Relaxed crystal structures

La2SiP (Cmcm), relaxed in r2SCAN:
{"group": "Cmcm", "cell": {"a": 4.421, "b": 24.153, "c": 4.104}, "sites": [["La", "4c", 0, 0.0676, 0.25], ["La", "4c", 0, 0.3103, 0.25], ["Si", "4c", 0, 0.4688, 0.25], ["P", "4c", 0, 0.1879, 0.25]]}

La2SiP (C2/m), relaxed in r2SCAN:
{"group": "C2/m", "cell": {"a": 15.419, "b": 4.317, "c": 7.124, "beta": 99.45}, "sites": [["La", "4i", 0.1371, 0, 0.0502], ["La", "4i", 0.6377, 0, 0.5459], ["Si", "4i", 0.4962, 0, 0.1619], ["P", "4i", 0.7573, 0, 0.2603]]}

K2PtBr4 (P4/mmm), relaxed in r2SCAN:
{"group": "P4/mmm", "cell": {"a": 7.41, "c": 4.339}, "sites": [["K", "2e", 0, 0.5, 0.5], ["Pt", "1a", 0, 0, 0], ["Br", "4j", 0.2342, 0.2342, 0]]}

Rb2AuI4 (P4/mmm), relaxed in r2SCAN:
{"group": "P4/mmm", "cell": {"a": 8.243, "c": 4.817}, "sites": [["Rb", "2e", 0, 0.5, 0.5], ["Au", "1a", 0, 0, 0], ["I", "4j", 0.2378, 0.2378, 0]]}

Rb2AuI4 (Cmmm), relaxed in r2SCAN:
{"group": "Cmmm", "cell": {"a": 8.291, "b": 19.399, "c": 7.988}, "sites": [["Au", "2a", 0, 0, 0], ["Au", "2c", 0.5, 0, 0.5], ["I", "8o", 0.2295, 0, 0.2362], ["I", "4i", 0, 0.1812, 0], ["I", "4j", 0, 0.3622, 0.5], ["Rb", "4i", 0, 0.3636, 0], ["Rb", "4j", 0, 0.1363, 0.5]]}

GePN3 (P21), relaxed in r2SCAN:
{"group": "P2_1", "cell": {"a": 5.356, "b": 4.762, "c": 5.384, "beta": 119.51}, "sites": [["Ge", "2a", 0.1813, 0, 0.1927], ["P", "2a", 0.4927, 0.511, 0.1578], ["N", "2a", 0.1746, 0.633, 0.0823], ["N", "2a", 0.2664, 0.0923, 0.5392], ["N", "2a", 0.4295, 0.1683, 0.0763]]}

Ba2GeSe (Cmcm), relaxed in r2SCAN:
{"group": "Cmcm", "cell": {"a": 4.914, "b": 25.941, "c": 4.472}, "sites": [["Ba", "4c", 0, 0.0625, 0.25], ["Ba", "4c", 0, 0.3149, 0.25], ["Ge", "4c", 0, 0.47, 0.25], ["Se", "4c", 0, 0.189, 0.25]]}

GePN3 (Cc), relaxed in r2SCAN:
{"group": "Cc", "cell": {"a": 9.322, "b": 5.384, "c": 4.781, "beta": 88.66}, "sites": [["Ge", "4a", 0.177, 0.1699, 0.28], ["P", "4a", 0.8495, 0.1596, 0.2616], ["N", "4a", 0.2266, 0.145, 0.6484], ["N", "4a", 0.8043, 0.1078, 0.6001], ["N", "4a", 1.0027, 0.2495, 0.1871]]}

Rb2AuI4 (Pbam), relaxed in r2SCAN:
{"group": "Pbam", "cell": {"a": 8.89, "b": 18.634, "c": 7.734}, "sites": [["Au", "2a", 0, 0, 0], ["Au", "2d", 0, 0.5, 0.5], ["I", "8i", 0.2135, 0.982, 0.2407], ["I", "4g", 0.0848, 0.1887, 0], ["I", "4h", 0.4789, 0.1407, 0.5], ["Rb", "4g", 0.471, 0.1293, 0], ["Rb", "4h", 0.05, 0.1431, 0.5]]}
